Relaxed point defects in LaNbSi (P4/nmm)

Each is one defect in a periodic cell, named by the atoms that it adds and removes. Nearby atoms may have rearranged, and its site needn't be the most stable one. Unless it was free, the lattice is the bulk crystal's, which may come from another functional.

One La vacancy (La15Nb16Si16), relaxed in PBEsol:
47
Lattice="-8.0168 -8.0168 0 0 8.0168 8.2878 -16.0335 16.0335 16.5756" pbc="T T T"
La -7.015 -3.036 2.911
La -2.977 1.002 2.911
La -9.011 -0.994 5.376
La -5.019 2.998 5.376
Si -11.031 1.002 6.49
Si -7.015 1.002 6.549
Si -7.015 5.019 6.49
Si -3.006 5.01 6.45
Nb -13.013 1.002 8.309
Nb -9.03 1.002 8.309
Nb -11.028 3.021 8.27
Nb -7.015 3.018 8.309
Nb -9.033 5.015 8.27
Nb -4.996 5.015 8.27
Nb -7.015 7 8.309
Nb -3.011 7 8.27
Si -13.026 3.008 10.087
Si -9.032 3.019 10.078
Si -9.02 7.013 10.087
Si -5.009 7.013 10.087
La -15.031 5.04 11.198
La -11.023 5.01 11.23
La -11.053 9.019 11.198
La -7.015 9.019 11.233
La -16.994 7.056 13.625
La -13.069 7.056 13.625
La -13.069 10.981 13.625
La -9.011 11.015 13.664
Si -11.023 13.027 14.738
Si -19.031 9.019 14.777
Si -15.031 13.019 14.777
Si -15.031 9.019 14.863
Nb -21.032 9.019 16.596
Nb -17.05 9.019 16.597
Nb -19.035 11.037 16.558
Nb -15.031 11.038 16.597
Nb -17.05 13.023 16.558
Nb -13.013 13.023 16.558
Nb -15.031 15.02 16.596
Nb -11.018 15.017 16.558
Si -21.031 11.036 18.366
Si -17.037 11.024 18.375
Si -17.048 15.019 18.366
Si -13.014 15.019 18.366
La -19.04 13.027 19.518
La -16.994 18.998 21.912
La -21.052 15.04 21.952

One Nb vacancy (La16Nb15Si16), relaxed in PBEsol:
47
Lattice="-8.0168 -8.0168 0 0 8.0168 8.2878 -16.0335 16.0335 16.5756" pbc="T T T"
La -7.016 -2.976 2.948
La -2.995 1.002 2.955
La -9.049 -1.004 5.34
La -5.01 2.933 5.495
Si -11.042 1.002 6.489
Si -7.125 1.002 6.516
Si -7.021 4.996 6.505
Si -3 4.996 6.505
Nb -13.027 1.002 8.288
Nb -9.068 1.002 8.292
Nb -11.026 3.003 8.288
Nb -6.994 2.985 8.288
Nb -9.019 5.01 8.288
Nb -5.01 5.059 8.284
Nb -7.012 7.018 8.288
Nb -3.009 7.018 8.288
Si -13.027 2.987 10.086
Si -9.004 3.013 10.071
Si -9.034 7.008 10.071
Si -5.01 7.034 10.086
La -11.096 9.019 11.081
La -15.033 4.98 11.236
La -11.021 4.98 11.236
La -7.026 9.019 11.242
La -17.005 7.013 13.627
La -13.027 7.003 13.621
La -13.027 11.035 13.621
La -9.049 11.025 13.627
Si -18.93 9.019 14.804
Si -15.012 9.019 14.777
Si -15.038 13.042 14.793
Si -11.017 13.042 14.793
Nb -16.987 9.019 16.579
Nb -19.061 11.002 16.576
Nb -15.028 11.02 16.576
Nb -17.036 13.027 16.576
Nb -13.027 12.979 16.572
Nb -15.01 15.052 16.576
Nb -11.044 15.052 16.576
Si -21.044 11.133 18.347
Si -13.027 14.921 18.347
Si -17.05 11.029 18.359
Si -17.021 15.025 18.359
La -14.958 17.036 19.368
La -19.038 13.058 19.524
La -17.005 19.041 21.915
La -21.044 15.105 22.071

One Si vacancy (La16Nb16Si15), relaxed in PBEsol:
47
Lattice="-8.0168 -8.0168 0 0 8.0168 8.2878 -16.0335 16.0335 16.5756" pbc="T T T"
La -7.015 -3.025 2.935
La -2.987 1.002 2.935
La -9.028 -1.011 5.338
La -5.002 3.015 5.338
Si -11.034 1.002 6.486
Si -7.015 1.002 6.464
Si -7.015 5.021 6.486
Si -3.006 5.01 6.491
Nb -13.048 1.002 8.285
Nb -9.014 1.002 8.275
Nb -11.033 2.997 8.286
Nb -7.015 3.001 8.275
Nb -9.009 5.02 8.286
Nb -5.02 5.02 8.286
Nb -7.015 7.036 8.285
Nb -3.016 7.024 8.286
Si -13.039 2.994 10.076
Si -9.026 3.013 10.066
Si -9.007 7.027 10.076
Si -5.023 7.027 10.076
La -15.031 5.029 11.223
La -11.023 5.01 11.231
La -11.042 9.019 11.223
La -7.015 9.019 11.218
La -9.028 11.032 13.626
La -17.02 7.03 13.687
La -13.043 7.03 13.687
La -13.043 11.007 13.687
Si -19.029 9.019 14.774
Si -15.031 13.016 14.774
Si -11.023 13.027 14.779
Nb -21.049 9.019 16.563
Nb -17.014 9.019 16.572
Nb -19.03 11.013 16.574
Nb -15.031 11.002 16.572
Nb -17.026 13.018 16.574
Nb -13.037 13.018 16.574
Nb -15.031 15.037 16.563
Nb -11.013 15.041 16.574
Si -21.037 11.03 18.354
Si -17.024 11.011 18.364
Si -17.042 15.025 18.354
Si -13.02 15.025 18.354
La -15.031 17.036 19.439
La -19.04 13.027 19.518
La -21.035 15.023 21.913
La -17.02 19.024 21.975
